Relaxed structures from a DFT study of EtCpH adsorbed on Co/Si-terminated CoSi2(110)

They can include metastable forms and reference structures, such as a clean host or a free molecule. Learned potentials proposed many of the starting structures, and made any amorphous part.

A slab (C7Co30H10Si60), relaxed in rev-vdW-DF2 with the first 54 atoms held:
107
Lattice="11.3475 0 0 -3.7825 10.6985 0 0 0 25" pbc="T T F"
Co 0 0 6
Si 6.935 0.446 6
Si 9.456 1.337 6
Co 5.043 1.783 6
Si 0.63 2.229 6
Si 3.152 3.12 6
Co -1.261 3.566 6
Si 5.674 4.012 6
Si 8.195 4.904 6
Co 3.783 5.349 6
Si -0.63 5.795 6
Si 1.891 6.687 6
Co -2.522 7.132 6
Si 4.413 7.578 6
Si 6.935 8.47 6
Co 2.522 8.915 6
Si -1.891 9.361 6
Si 0.63 10.253 6
Si 1.261 0.446 7.891
Co 8.195 0.892 7.891
Si 3.783 1.337 7.891
Si 6.304 2.229 7.891
Co 1.891 2.675 7.891
Si 8.826 3.12 7.891
Si 0 4.012 7.891
Co 6.935 4.458 7.891
Si 2.522 4.904 7.891
Si 5.043 5.795 7.891
Co 0.63 6.241 7.891
Si 7.565 6.687 7.891
Si -1.261 7.578 7.891
Co 5.674 8.024 7.891
Si 1.261 8.47 7.891
Si 3.782 9.361 7.891
Co -0.63 9.807 7.891
Si 6.304 10.253 7.891
Co 0 0 9.783
Si 6.935 0.446 9.783
Si 9.456 1.337 9.783
Co 5.043 1.783 9.783
Si 0.63 2.229 9.783
Si 3.152 3.12 9.783
Co -1.261 3.566 9.783
Si 5.674 4.012 9.783
Si 8.195 4.904 9.783
Co 3.783 5.349 9.783
Si -0.63 5.795 9.783
Si 1.891 6.687 9.783
Co -2.522 7.132 9.783
Si 4.413 7.578 9.783
Si 6.935 8.47 9.783
Co 2.522 8.915 9.783
Si -1.891 9.361 9.783
Si 0.63 10.253 9.783
Si 3.638 1.279 11.407
Si 0.05 4.029 11.612
Co 5.68 8.029 11.599
Si 1.22 0.415 11.709
Si 6.235 2.215 11.7
Co 1.897 2.66 11.66
Si 8.86 3.131 11.743
Si 2.53 4.897 11.685
Si 5.05 5.802 11.71
Co 0.629 6.256 11.66
Si 7.557 6.673 11.701
Si -1.271 7.59 11.678
Si 1.268 8.488 11.687
Si 3.791 9.361 11.703
Co -0.628 9.806 11.655
Si 6.289 10.265 11.726
Co 8.159 0.904 11.758
Co 6.925 4.435 11.76
Co 4.545 1.616 13.278
Si 6.652 0.568 13.547
Co -1.021 3.634 13.477
Co 3.77 5.364 13.543
Si -0.669 5.884 13.546
Si 1.948 6.714 13.479
Co -2.531 7.198 13.534
Si 4.432 7.583 13.548
Si 6.878 8.436 13.529
Co 2.539 8.91 13.544
Si 9.521 1.411 13.552
Si 0.707 2.148 13.577
Si 5.537 3.761 13.552
Si 8.316 4.893 13.553
Si -1.816 9.383 13.587
Co -3.749 10.647 13.589
Si 3.021 3.246 13.713
Si 0.605 10.079 13.709
C 7.095 1.672 15.089
C 6.588 3.173 15.09
C 8.628 1.69 15.306
C 7.844 4.052 15.258
H 9.97 3.461 15.632
H 11.093 0.098 15.687
C 8.928 3.115 15.835
H 6.618 1.159 15.945
H 7.648 4.896 15.941
H 4.872 10.308 15.907
H 5.917 3.3 15.958
C 9.036 0.576 16.286
C 10.524 0.444 16.583
H -0.366 1.395 16.897
H 8.846 3.102 16.941
H 8.495 0.768 17.234
H 6.926 10.389 17.363

A slab (C7Co30H10Si60), relaxed in rev-vdW-DF2 with the first 54 atoms held:
107
Lattice="11.3475 0 0 -3.7825 10.6985 0 0 0 25" pbc="T T F"
Co 0 0 6
Si 6.935 0.446 6
Si 9.456 1.337 6
Co 5.043 1.783 6
Si 0.63 2.229 6
Si 3.152 3.12 6
Co -1.261 3.566 6
Si 5.674 4.012 6
Si 8.195 4.904 6
Co 3.783 5.349 6
Si -0.63 5.795 6
Si 1.891 6.687 6
Co -2.522 7.132 6
Si 4.413 7.578 6
Si 6.935 8.47 6
Co 2.522 8.915 6
Si -1.891 9.361 6
Si 0.63 10.253 6
Si 1.261 0.446 7.891
Co 8.195 0.892 7.891
Si 3.783 1.337 7.891
Si 6.304 2.229 7.891
Co 1.891 2.675 7.891
Si 8.826 3.12 7.891
Si 0 4.012 7.891
Co 6.935 4.458 7.891
Si 2.522 4.904 7.891
Si 5.043 5.795 7.891
Co 0.63 6.241 7.891
Si 7.565 6.687 7.891
Si -1.261 7.578 7.891
Co 5.674 8.024 7.891
Si 1.261 8.47 7.891
Si 3.782 9.361 7.891
Co -0.63 9.807 7.891
Si 6.304 10.253 7.891
Co 0 0 9.783
Si 6.935 0.446 9.783
Si 9.456 1.337 9.783
Co 5.043 1.783 9.783
Si 0.63 2.229 9.783
Si 3.152 3.12 9.783
Co -1.261 3.566 9.783
Si 5.674 4.012 9.783
Si 8.195 4.904 9.783
Co 3.783 5.349 9.783
Si -0.63 5.795 9.783
Si 1.891 6.687 9.783
Co -2.522 7.132 9.783
Si 4.413 7.578 9.783
Si 6.935 8.47 9.783
Co 2.522 8.915 9.783
Si -1.891 9.361 9.783
Si 0.63 10.253 9.783
Co 8.191 0.871 11.629
Co 1.903 2.679 11.64
Co 6.913 4.463 11.636
Co 5.65 8.024 11.601
Co -0.618 9.814 11.63
Si 1.258 0.444 11.704
Si 3.803 1.342 11.692
Si 6.303 2.219 11.684
Si 8.814 3.108 11.688
Si -0.011 3.981 11.69
Si 2.563 4.869 11.697
Si 5.011 5.785 11.737
Co 0.643 6.238 11.721
Si 7.556 6.703 11.693
Si -1.281 7.601 11.688
Si 1.269 8.518 11.695
Si 3.743 9.362 11.741
Si 6.324 10.246 11.707
Si 2.009 6.72 13.339
Si -0.776 5.749 13.437
Co 5.068 1.791 13.543
Si 3.159 3.101 13.543
Si 4.544 7.626 13.514
Si 0.622 10.265 13.549
Si 6.988 0.437 13.584
Si 9.403 1.285 13.567
Si 0.666 2.237 13.561
Co 10.069 3.527 13.558
Si 5.677 4.055 13.554
Si 8.153 4.891 13.559
Co 8.796 7.164 13.557
Si 6.857 8.462 13.593
Si -1.821 9.389 13.573
Co -3.767 10.69 13.575
Co 3.784 5.441 13.805
Co 2.567 8.845 13.763
C 2.319 6.025 15.29
C 1.804 7.494 15.282
H 1.597 5.234 15.521
H 0.75 7.676 15.513
C 2.888 8.333 15.747
C 3.672 6.017 15.829
H 6.233 4.821 16.202
H 4.997 7.781 16.204
H 3.851 3.916 16.31
C 3.961 7.433 16.34
H 2.673 9.271 16.263
C 4.123 4.891 16.743
C 5.607 4.917 17.102
H 3.788 7.409 17.439
H 5.888 5.855 17.605
H 3.533 4.989 17.678
H 5.855 4.086 17.778

A slab (C7Co30H10Si60), relaxed in rev-vdW-DF2 with the first 54 atoms held:
107
Lattice="11.3475 0 0 -3.7825 10.6985 0 0 0 25" pbc="T T F"
Co 0 0 6
Si 6.935 0.446 6
Si 9.456 1.337 6
Co 5.043 1.783 6
Si 0.63 2.229 6
Si 3.152 3.12 6
Co -1.261 3.566 6
Si 5.674 4.012 6
Si 8.195 4.904 6
Co 3.783 5.349 6
Si -0.63 5.795 6
Si 1.891 6.687 6
Co -2.522 7.132 6
Si 4.413 7.578 6
Si 6.935 8.47 6
Co 2.522 8.915 6
Si -1.891 9.361 6
Si 0.63 10.253 6
Si 1.261 0.446 7.891
Co 8.195 0.892 7.891
Si 3.783 1.337 7.891
Si 6.304 2.229 7.891
Co 1.891 2.675 7.891
Si 8.826 3.12 7.891
Si 0 4.012 7.891
Co 6.935 4.458 7.891
Si 2.522 4.904 7.891
Si 5.043 5.795 7.891
Co 0.63 6.241 7.891
Si 7.565 6.687 7.891
Si -1.261 7.578 7.891
Co 5.674 8.024 7.891
Si 1.261 8.47 7.891
Si 3.782 9.361 7.891
Co -0.63 9.807 7.891
Si 6.304 10.253 7.891
Co 0 0 9.783
Si 6.935 0.446 9.783
Si 9.456 1.337 9.783
Co 5.043 1.783 9.783
Si 0.63 2.229 9.783
Si 3.152 3.12 9.783
Co -1.261 3.566 9.783
Si 5.674 4.012 9.783
Si 8.195 4.904 9.783
Co 3.783 5.349 9.783
Si -0.63 5.795 9.783
Si 1.891 6.687 9.783
Co -2.522 7.132 9.783
Si 4.413 7.578 9.783
Si 6.935 8.47 9.783
Co 2.522 8.915 9.783
Si -1.891 9.361 9.783
Si 0.63 10.253 9.783
Si 7.418 6.642 11.415
Co 1.887 2.66 11.587
Co 6.959 4.462 11.644
Si 3.84 9.395 11.577
Si 1.267 0.431 11.717
Co 8.19 0.913 11.654
Si 3.773 1.327 11.713
Si 6.296 2.254 11.679
Si 8.845 3.136 11.696
Si 0.013 4.012 11.7
Si 2.514 4.889 11.722
Si 5.018 5.755 11.696
Si -1.301 7.563 11.691
Co 5.659 8.009 11.683
Si 1.312 8.478 11.747
Si 6.308 10.249 11.69
Co 0.626 6.25 11.761
Co -0.616 9.787 11.755
Co 8.366 6.978 13.267
Co 2.812 9.01 13.445
Si 9.488 1.355 13.502
Co 5.004 1.956 13.545
Co -1.227 3.561 13.544
Si 2.029 6.755 13.549
Si -2.004 9.118 13.539
Co 11.325 0 13.553
Si 6.875 0.597 13.568
Si 0.638 2.215 13.55
Si 2.968 3.045 13.587
Si 5.887 4.073 13.644
Co 3.874 5.162 13.569
Si -0.876 5.924 13.555
Si 4.476 7.391 13.626
Si 0.783 10.257 13.553
Si 8.21 4.751 13.715
Si 6.814 8.576 13.704
C -0.421 7.042 15.084
C -0.951 8.537 15.08
C 1.114 7.117 15.243
C 0.269 9.465 15.3
H 2.415 8.907 15.602
H 2.92 0.538 15.797
C 1.388 8.525 15.815
H 1.471 6.334 15.934
H -1.652 8.637 15.927
H -0.865 6.532 15.957
C -0.039 10.65 16.244
H 4.615 0.633 16.257
H 1.335 8.471 16.918
H -1.271 9.601 17.731
C -0.415 10.291 17.685
H 3.081 0.503 18.23
H 0.42 9.831 18.232

A slab (C7Co30H10Si60), relaxed in rev-vdW-DF2 with the first 54 atoms held:
107
Lattice="11.3475 0 0 -3.7825 10.6985 0 0 0 25" pbc="T T F"
Co 0 0 6
Si 6.935 0.446 6
Si 9.456 1.337 6
Co 5.043 1.783 6
Si 0.63 2.229 6
Si 3.152 3.12 6
Co -1.261 3.566 6
Si 5.674 4.012 6
Si 8.195 4.904 6
Co 3.783 5.349 6
Si -0.63 5.795 6
Si 1.891 6.687 6
Co -2.522 7.132 6
Si 4.413 7.578 6
Si 6.935 8.47 6
Co 2.522 8.915 6
Si -1.891 9.361 6
Si 0.63 10.253 6
Si 1.261 0.446 7.891
Co 8.195 0.892 7.891
Si 3.783 1.337 7.891
Si 6.304 2.229 7.891
Co 1.891 2.675 7.891
Si 8.826 3.12 7.891
Si 0 4.012 7.891
Co 6.935 4.458 7.891
Si 2.522 4.904 7.891
Si 5.043 5.795 7.891
Co 0.63 6.241 7.891
Si 7.565 6.687 7.891
Si -1.261 7.578 7.891
Co 5.674 8.024 7.891
Si 1.261 8.47 7.891
Si 3.782 9.361 7.891
Co -0.63 9.807 7.891
Si 6.304 10.253 7.891
Co 0 0 9.783
Si 6.935 0.446 9.783
Si 9.456 1.337 9.783
Co 5.043 1.783 9.783
Si 0.63 2.229 9.783
Si 3.152 3.12 9.783
Co -1.261 3.566 9.783
Si 5.674 4.012 9.783
Si 8.195 4.904 9.783
Co 3.783 5.349 9.783
Si -0.63 5.795 9.783
Si 1.891 6.687 9.783
Co -2.522 7.132 9.783
Si 4.413 7.578 9.783
Si 6.935 8.47 9.783
Co 2.522 8.915 9.783
Si -1.891 9.361 9.783
Si 0.63 10.253 9.783
Si 1.298 0.412 11.643
Co 6.935 4.458 11.619
Co 0.634 6.25 11.603
Co 5.68 8.023 11.61
Co -0.606 9.798 11.648
Co 8.188 0.887 11.704
Si 3.797 1.329 11.691
Si 6.29 2.244 11.683
Co 1.878 2.682 11.749
Si 8.834 3.156 11.716
Si -0.028 4.058 11.686
Si 2.53 4.941 11.701
Si 5.042 5.801 11.703
Si 7.578 6.687 11.688
Si -1.265 7.568 11.679
Si 1.289 8.459 11.707
Si 3.782 9.332 11.686
Si 6.334 10.243 11.712
Si 0.462 2.183 13.375
Si 6.837 0.376 13.462
Si 9.409 1.329 13.508
Si 3.275 3.205 13.463
Si 8.159 4.874 13.54
Si -0.585 5.869 13.54
Co -2.509 7.114 13.54
Si 6.947 8.456 13.522
Si -1.864 9.325 13.526
Co 0.098 -0.001 13.583
Co 5.05 1.792 13.561
Si 5.72 4.061 13.582
Co 3.784 5.43 13.583
Si 1.791 6.637 13.586
Si 4.533 7.653 13.566
Co 2.55 8.851 13.582
Si 0.64 10.235 13.554
Co -1.261 3.612 13.697
C -0.089 1.271 15.292
C -0.049 2.83 15.277
C 9.743 1.018 15.399
H 0.876 3.34 15.583
H 9.475 0.012 15.745
C 10.024 3.366 15.761
H 8.091 2.329 16.044
H 0.576 0.836 16.051
H 8.241 5.653 16.122
C 9.171 2.186 16.207
H -0.61 5.34 16.263
C -1.29 4.574 16.675
C 8.708 5.2 17.012
H 9.327 2.024 17.296
H 8.003 4.459 17.415
H -0.82 4.23 17.621
H 8.83 5.996 17.761
